Relaxed point defects in Mn2OsC6N6 (P-31m)

Each is one defect in a periodic cell, named by the atoms that it adds and removes. Nearby atoms may have rearranged, and its site needn't be the most stable one. Unless it was free, the lattice is the bulk crystal's, which may come from another functional.

One interstitial H atom (C24HMn8N24Os4, net moment 1 μB), relaxed in r2SCAN with the lattice free:
61
Lattice="3.0875 5.2809 -0.0288 -6.1108 -0.0369 -0.0593 0.2599 -0.2957 26.3695" pbc="T T T"
Mn 0.077 3.399 0.086
N -0.939 1.827 1.122
N -4.016 2.903 1.064
N -0.299 5.148 1.17
C -3.582 3.629 1.88
C -1.18 5.083 1.948
C -0.542 1.113 1.969
Os -2.798 5.012 3.129
C -5.12 1.083 4.418
C -2.029 3.651 4.393
C 1.724 5.027 4.416
N -4.701 1.791 5.257
N -1.638 2.952 5.252
N 0.9 5.024 5.253
Mn -2.848 1.521 6.508
Mn 0.21 3.292 6.521
N -4.052 2.985 7.711
N -0.451 5.065 7.719
N -1.005 1.857 7.751
C -3.638 3.697 8.549
C -0.605 1.162 8.611
C -1.278 5.06 8.556
Os -2.855 5.062 9.788
C -5.16 1.147 11.061
C -2.083 3.715 11.059
C 1.676 5.099 11.085
N -4.746 1.857 11.9
N -1.686 3.019 11.918
N 0.849 5.092 11.92
Mn -2.9 1.582 13.168
Mn 0.157 3.351 13.178
N -3.592 -0.157 14.409
N -1.055 1.915 14.411
N 2.004 3.078 14.425
C -4.419 -0.164 15.246
C -0.657 1.218 15.271
C 2.419 3.79 15.263
Os 0.113 -0.129 16.535
C -2.149 3.758 17.715
C -1.472 -0.137 17.768
C 0.89 1.229 17.787
N -2.3 -0.153 18.601
N 1.299 1.936 18.632
N -1.762 3.055 18.572
Mn -2.992 1.616 19.833
Mn 0.089 3.373 19.831
N -3.711 -0.174 21.011
N -1.157 1.895 21.036
N 1.899 3.094 21.165
C -4.537 -0.199 21.851
C -0.73 1.204 21.885
C 2.301 3.791 22.025
Os 0.068 -0.061 23.2
H -3.457 -0.244 24.015
C 0.864 1.482 24.171
C -1.53 0.236 24.465
C -2.173 3.886 24.458
N -2.749 0.137 24.645
N 1.243 2.4 24.788
N -1.682 3.209 25.285
Mn -2.368 1.341 26.184
